Relaxed structures from a DFT study of La on Zr's site in ZrO2 (P21/c)

They can include metastable forms, forms that only their symmetry keeps from distorting, and reference structures, such as a clean host or a free molecule. Many lattices were held, and may come from another functional. Learned potentials proposed many of the starting structures, and made any amorphous part.

A supercell with the defect (1 La, 96 O and 47 Zr atoms, net moment 1 μB), relaxed in HSE06:
144
Lattice="-4.2917 -10.4497 -5.2508 4.2917 -10.4497 5.2508 -11.1685 5.2249 5.2802" pbc="T T T"
Zr -3.411 -10.228 -3.734
O -4.972 -9.095 -2.738
O -4.51 -11.792 -2.496
O -4.5 -6.561 -2.5
O -2.62 -14.783 -1.825
O -7.778 -9.562 -1.812
O -2.653 -9.539 -1.832
O -2.65 -4.373 -1.765
Zr -6.056 -10.66 -1.521
Zr -6.062 -5.438 -1.513
Zr -3.813 -13.283 -1.1
Zr -8.97 -8.059 -1.09
Zr -3.836 -8.045 -1.089
O -2.098 -17.377 -0.786
O -7.226 -12.188 -0.81
O -2.106 -12.179 -0.802
O -2.109 -6.955 -0.784
O -12.417 -6.937 -0.767
O -7.256 -6.937 -0.768
O -0.241 -19.628 -0.124
O -5.38 -14.417 -0.119
O -10.518 -9.186 -0.136
O -5.391 -9.174 -0.106
O -0.244 -9.123 -0.136
O -10.532 -3.978 -0.107
O -5.38 -3.957 -0.104
O -0.241 -3.96 -0.099
O -0.282 -14.453 -0.042
O -4.913 -11.712 0.124
O -10.072 -6.504 0.103
O -4.926 -6.492 0.126
O 0.128 -11.599 0.163
O -3.077 -13.937 0.815
O -8.21 -8.724 0.826
O -3.059 -8.728 0.806
O -13.365 -3.517 0.819
O -8.187 -3.514 0.819
O -3.062 -3.477 0.823
Zr -1.336 -18.054 1.1
Zr -6.451 -12.858 1.106
Zr -1.344 -12.842 1.108
Zr -11.663 -7.609 1.11
Zr -6.496 -7.616 1.116
Zr -1.336 -7.625 1.099
Zr -11.66 -2.384 1.129
Zr -6.483 -2.373 1.091
Zr -1.338 -2.39 1.112
Zr -4.242 -15.459 1.532
Zr 0.896 -15.449 1.55
Zr -9.375 -10.265 1.53
Zr -4.24 -10.233 1.534
Zr 0.899 -10.206 1.539
Zr -9.445 -4.998 1.516
Zr -4.214 -5.008 1.517
Zr 0.899 -5.011 1.543
Zr -4.239 0.23 1.531
O -2.533 -16.563 1.843
O -7.637 -11.386 1.791
O -2.535 -11.336 1.841
O -2.517 -6.103 1.823
O -7.67 -0.895 1.841
O -2.524 -0.871 1.823
O -7.745 -6.159 1.887
O -12.935 -6.149 1.861
O -11.004 -9.154 2.437
O -5.811 -14.348 2.519
O -0.665 -14.32 2.542
O -5.809 -9.107 2.525
O -0.661 -9.103 2.51
O -5.793 -3.855 2.497
O -0.663 -3.881 2.517
O -10.97 -3.834 2.525
O -5.807 1.343 2.502
O -10.63 -6.422 2.633
O -5.363 -17.025 2.744
O -5.347 -6.546 2.738
O -10.513 -11.809 2.764
O -5.319 -11.817 2.755
O -0.203 -11.792 2.764
O -0.208 -6.569 2.754
O -10.501 -1.327 2.783
O -5.34 -1.338 2.757
O -8.63 -14.779 3.432
O -3.486 -14.792 3.436
O -8.585 -9.741 3.392
O -3.483 -9.562 3.433
O 1.667 -9.549 3.438
O -3.496 -4.346 3.433
O -8.607 0.897 3.44
O -8.663 -4.375 3.457
Zr -6.859 -5.292 3.634
Zr -6.913 -15.907 3.732
Zr -6.895 -10.719 3.734
Zr -1.762 -10.669 3.729
Zr -1.777 -5.451 3.737
Zr -12.135 -5.409 3.744
Zr -6.907 -0.219 3.741
Zr -12.056 -10.65 3.757
Zr -12.088 -0.233 3.778
La -9.721 -7.947 4.131
Zr -9.836 -13.275 4.186
Zr -4.669 -13.296 4.174
Zr 0.474 -13.282 4.159
Zr -4.693 -8.091 4.157
Zr 0.482 -8.044 4.164
Zr -9.844 -2.817 4.175
Zr -4.641 -2.808 4.167
Zr -9.82 2.37 4.21
O 2.196 -12.182 4.447
O -8.09 -12.219 4.47
O -2.957 -12.172 4.464
O -2.984 -6.949 4.458
O -8.106 -1.731 4.47
O -7.625 -6.942 4.583
O -1.088 -9.175 5.13
O -6.218 -3.963 5.145
O -6.223 -9.238 5.187
O -5.767 -11.763 5.406
O -10.915 -11.736 5.401
O -0.63 -11.708 5.378
O -5.74 -6.553 5.436
O -0.644 -6.496 5.376
O -10.94 -1.264 5.404
O -5.78 -1.289 5.384
O -10.958 3.957 5.407
O -3.91 -8.744 6.053
O 1.235 -8.71 6.058
O -9.07 -3.505 6.068
O -3.894 -3.51 6.056
O -9.074 1.705 6.071
O -8.995 -8.741 6.251
Zr -2.208 -7.627 6.352
Zr -7.367 -2.384 6.378
Zr -7.317 -7.671 6.546
Zr -5.093 -10.257 6.803
Zr -5.087 -4.958 6.826
O -8.551 -11.356 7.128
O -8.548 -6.117 7.108
O -3.417 -6.133 7.096
O -8.566 -0.913 7.113
O -6.64 -9.14 7.848
O -6.674 -3.885 7.78
O -6.215 -6.577 8.064
Zr -7.796 -5.443 9.016
